Relaxed surfaces of Ca2BeZn3P4 (P-3m1)

Miller indices refer to the conventional cell with roughly a = 7.9 Å, c = 6.7 Å. A slab's termination, or an adsorbate's site, needn't be the most stable one. Unless it was free, the lattice is the bulk crystal's, which may come from another functional.

A (0001) slab with CO added as an adsorbate (4 Be, 1 C, 8 Ca, 1 O, 16 P and 12 Zn atoms), relaxed in r2SCAN with the first 28 atoms held:
42
Lattice="7.9015 0 0 -3.9507 6.8429 0 0 0 26.8537" pbc="T T F"
Zn 0 2.276 6.519
Zn -1.98 5.705 6.519
Zn 1.98 5.705 6.519
Be 3.951 2.281 6.592
P 2.062 1.191 6.85
P 5.839 1.191 6.85
P 3.951 4.461 6.85
P 0 4.562 6.891
Ca 0 0 8.798
Ca 3.951 0.009 8.798
Ca 1.983 3.417 8.798
Ca 5.918 3.417 8.798
P 0 2.369 10.596
P -1.899 5.658 10.596
P 1.899 5.658 10.596
P 3.951 2.281 10.676
Zn 1.968 1.136 11.28
Zn 5.933 1.136 11.28
Be 0 4.562 11.32
Zn 3.951 4.57 11.28
Be 3.951 2.281 13.034
Zn 0 2.272 13.074
Zn -1.983 5.707 13.074
Zn 1.983 5.707 13.074
P 0 4.562 13.678
P 2.052 1.184 13.757
P 5.85 1.184 13.757
P 3.951 4.474 13.757
Ca 0 0 15.52
Ca -1.956 3.433 15.568
Ca 1.956 3.433 15.568
Ca 0 6.82 15.568
P 0 2.346 17.46
P 3.951 2.281 17.507
P -1.919 5.67 17.46
P 1.919 5.67 17.46
Zn 1.966 1.135 17.839
Zn 5.936 1.135 17.839
Zn 3.951 4.573 17.839
Be 0 4.562 17.914
C 0.004 4.564 19.646
O 0.009 4.568 20.778

A (0001) slab with CO added as an adsorbate (4 Be, 1 C, 8 Ca, 1 O, 16 P and 12 Zn atoms), relaxed in r2SCAN with the first 28 atoms held:
42
Lattice="7.9015 0 0 -3.9507 6.8429 0 0 0 26.8537" pbc="T T F"
Zn 0 2.276 6.519
Zn -1.98 5.705 6.519
Zn 1.98 5.705 6.519
Be 3.951 2.281 6.592
P 2.062 1.191 6.85
P 5.839 1.191 6.85
P 3.951 4.461 6.85
P 0 4.562 6.891
Ca 0 0 8.798
Ca 3.951 0.009 8.798
Ca 1.983 3.417 8.798
Ca 5.918 3.417 8.798
P 0 2.369 10.596
P -1.899 5.658 10.596
P 1.899 5.658 10.596
P 3.951 2.281 10.676
Zn 1.968 1.136 11.28
Zn 5.933 1.136 11.28
Be 0 4.562 11.32
Zn 3.951 4.57 11.28
Be 3.951 2.281 13.034
Zn 0 2.272 13.074
Zn -1.983 5.707 13.074
Zn 1.983 5.707 13.074
P 0 4.562 13.678
P 2.052 1.184 13.757
P 5.85 1.184 13.757
P 3.951 4.474 13.757
Ca 1.967 3.426 15.528
Ca 3.964 0 15.566
Ca 7.879 0.014 15.571
Ca -1.968 3.41 15.566
P 3.946 2.284 17.436
P 0.01 2.385 17.474
P 1.89 5.641 17.476
P -1.887 5.651 17.532
Zn 1.972 1.143 17.824
Be 0.01 4.555 17.751
Zn 3.947 4.563 17.824
Zn 5.929 1.141 17.994
C 5.874 1.105 20.082
O 5.796 1.069 21.207

A (0001) slab (4 Be, 8 Ca, 16 P and 12 Zn atoms), relaxed in HSE06+D4 with the first 28 atoms held:
40
Lattice="7.9015 0 0 -3.9507 6.8429 0 0 0 26.8537" pbc="T T F"
Zn 0 2.276 6.519
Zn -1.98 5.705 6.519
Zn 1.98 5.705 6.519
Be 3.951 2.281 6.592
P 2.062 1.191 6.85
P 5.839 1.191 6.85
P 3.951 4.461 6.85
P 0 4.562 6.891
Ca 0 0 8.798
Ca 3.951 0.009 8.798
Ca 1.983 3.417 8.798
Ca 5.918 3.417 8.798
P 0 2.369 10.596
P -1.899 5.658 10.596
P 1.899 5.658 10.596
P 3.951 2.281 10.676
Zn 1.968 1.136 11.28
Zn 5.933 1.136 11.28
Be 0 4.562 11.32
Zn 3.951 4.57 11.28
Be 3.951 2.281 13.034
Zn 0 2.272 13.074
Zn -1.983 5.707 13.074
Zn 1.983 5.707 13.074
P 0 4.562 13.678
P 2.052 1.184 13.757
P 5.85 1.184 13.757
P 3.951 4.474 13.757
Ca 0 0 15.522
Ca -1.951 3.435 15.545
Ca 1.951 3.435 15.545
Ca 0 6.815 15.545
P 3.951 2.281 17.392
P 0 2.39 17.46
P -1.881 5.648 17.46
P 1.881 5.648 17.46
Be 0 4.562 17.715
Zn 1.975 1.14 17.82
Zn 5.927 1.14 17.82
Zn 3.951 4.562 17.82
